Relaxed structures: Ru(0001) on AlF3(10−10) (rhombohedral trifluoride structure)

The metal film is strained to fit the substrate, and the learned potential PET-MAD placed it. DFT then relaxed the substrate's upper half and the film's two nearest planes, with the rest of the film rigid.

The substrate's slab alone (24 Al and 72 F atoms), relaxed in r2SCAN+rVV10:
96
Lattice="-1.7228 4.4818 0 -23.3193 -8.9636 0 0 0 29.6399" pbc="T T F"
F -21.205 -7.579 5.5
F -9.545 -3.097 5.5
F -16.714 -1.867 5.503
F -5.054 2.615 5.503
F -19.537 -4.306 6.797
F -13.285 -3.166 6.797
F -7.877 0.176 6.797
F -1.625 1.316 6.797
Al -15.685 -5.927 6.904
F -23.544 -5.522 6.922
F -17.073 -4.95 6.921
Al -23.168 -3.868 6.903
Al -4.026 -1.445 6.904
F -11.884 -1.04 6.922
F -5.413 -0.468 6.921
Al -11.508 0.614 6.903
F -22.653 -7.672 7.902
F -10.993 -3.19 7.902
F -17.852 -2.755 7.905
F -6.192 1.727 7.905
F -14.711 -5.113 8.058
Al -18.469 -4.488 8.078
F -21.901 -3.817 8.059
Al -12.613 -2.316 8.077
F -3.051 -0.632 8.058
Al -6.809 -0.006 8.078
F -10.241 0.665 8.059
Al -0.953 2.166 8.077
F -18.784 -6.233 8.369
F -7.124 -1.751 8.369
F -14.015 -1.231 8.37
F -2.355 3.251 8.37
F -19.675 -3.987 9.309
F -13.171 -3.496 9.309
F -8.015 0.495 9.309
F -1.512 0.986 9.309
Al -19.433 -7.47 9.477
F -23.383 -5.896 9.477
Al -13.603 -5.229 9.477
F -17.205 -4.562 9.477
Al -7.773 -2.988 9.477
F -11.724 -1.414 9.477
Al -1.943 -0.747 9.477
F -5.545 -0.08 9.477
F -20.922 -6.496 9.749
F -15.78 -2.468 9.749
F -9.263 -2.014 9.749
F -4.12 2.014 9.749
F -14.958 -4.716 10.573
F -21.819 -4.275 10.574
F -3.298 -0.234 10.573
F -10.159 0.207 10.574
Al -22.285 -6.007 10.839
Al -16.464 -3.742 10.839
Al -10.625 -1.525 10.839
Al -4.804 0.74 10.839
F -18.669 -6.649 10.92
F -7.009 -2.167 10.92
F -14.21 -0.844 10.921
F -2.55 3.638 10.921
F -22.701 -7.735 11.027
F -11.041 -3.253 11.027
F -17.93 -2.738 11.029
F -6.271 1.743 11.029
F -23.576 -5.517 11.966
F -17.095 -4.971 11.967
F -11.916 -1.035 11.966
F -5.435 -0.489 11.967
Al -23.244 -8.905 12.291
F -21.155 -6.104 12.252
Al -11.584 -4.424 12.291
F -15.69 -2.914 12.253
Al -19.119 -2.233 12.291
F -9.495 -1.622 12.252
F -4.03 1.568 12.253
Al -7.459 2.249 12.291
F -19.728 -3.97 12.48
F -13.201 -3.541 12.48
F -8.068 0.512 12.48
F -1.541 0.941 12.48
F -18.794 -6.252 13.449
Al -20.206 -5.306 13.435
Al -14.45 -2.868 13.435
F -7.135 -1.771 13.449
F -14.038 -1.219 13.448
Al -8.546 -0.824 13.435
Al -2.79 1.614 13.435
F -2.378 3.263 13.448
F -22.539 -8.057 13.551
F -10.879 -3.576 13.551
F -18.028 -2.389 13.552
F -6.369 2.093 13.552
F -20.937 -4.911 14.822
F -14.727 -3.64 14.828
F -9.277 -0.429 14.822
F -3.067 0.841 14.828

The strained film alone (72 Ru atoms), relaxed in r2SCAN+rVV10:
72
Lattice="-1.7228 4.4818 0 -23.3193 -8.9636 0 0 0 29.6399" pbc="T T F"
Ru -22.665 -7.716 17.259
Ru -20.074 -6.72 17.259
Ru -17.483 -5.724 17.259
Ru -22.231 -4.977 17.259
Ru -14.892 -4.729 17.259
Ru -19.64 -3.982 17.259
Ru -12.301 -3.732 17.259
Ru -17.049 -2.986 17.259
Ru -9.71 -2.736 17.259
Ru -14.458 -1.99 17.259
Ru -7.119 -1.741 17.259
Ru -11.867 -0.994 17.259
Ru -4.528 -0.745 17.259
Ru -9.276 0.002 17.259
Ru -1.937 0.251 17.259
Ru -6.685 0.998 17.259
Ru -4.094 1.994 17.259
Ru -1.503 2.99 17.259
Ru -21.657 -6.471 19.273
Ru -19.066 -5.475 19.273
Ru -23.814 -4.728 19.273
Ru -16.475 -4.479 19.273
Ru -21.223 -3.732 19.273
Ru -13.884 -3.483 19.273
Ru -18.632 -2.736 19.273
Ru -11.293 -2.487 19.273
Ru -16.041 -1.74 19.273
Ru -8.702 -1.491 19.273
Ru -13.45 -0.744 19.273
Ru -6.111 -0.495 19.273
Ru -10.859 0.252 19.273
Ru -3.52 0.501 19.273
Ru -8.268 1.248 19.273
Ru -0.929 1.497 19.273
Ru -5.677 2.244 19.273
Ru -3.086 3.24 19.273
Ru -22.667 -7.71 21.357
Ru -20.076 -6.714 21.357
Ru -17.485 -5.718 21.357
Ru -22.233 -4.971 21.357
Ru -14.894 -4.722 21.357
Ru -19.642 -3.975 21.357
Ru -12.303 -3.726 21.357
Ru -17.051 -2.979 21.357
Ru -9.712 -2.73 21.357
Ru -14.46 -1.983 21.357
Ru -7.121 -1.734 21.357
Ru -11.869 -0.987 21.357
Ru -4.53 -0.738 21.357
Ru -9.278 0.009 21.357
Ru -1.939 0.258 21.357
Ru -6.687 1.005 21.357
Ru -4.096 2.001 21.357
Ru -1.504 2.997 21.357
Ru -21.659 -6.465 23.485
Ru -19.067 -5.469 23.485
Ru -23.815 -4.722 23.485
Ru -16.476 -4.473 23.485
Ru -21.224 -3.726 23.485
Ru -13.885 -3.477 23.485
Ru -18.633 -2.73 23.485
Ru -11.294 -2.481 23.485
Ru -16.042 -1.734 23.485
Ru -8.703 -1.485 23.485
Ru -13.451 -0.738 23.485
Ru -6.112 -0.489 23.485
Ru -10.86 0.258 23.485
Ru -3.521 0.507 23.485
Ru -8.269 1.254 23.485
Ru -0.93 1.503 23.485
Ru -5.678 2.25 23.485
Ru -3.087 3.246 23.485
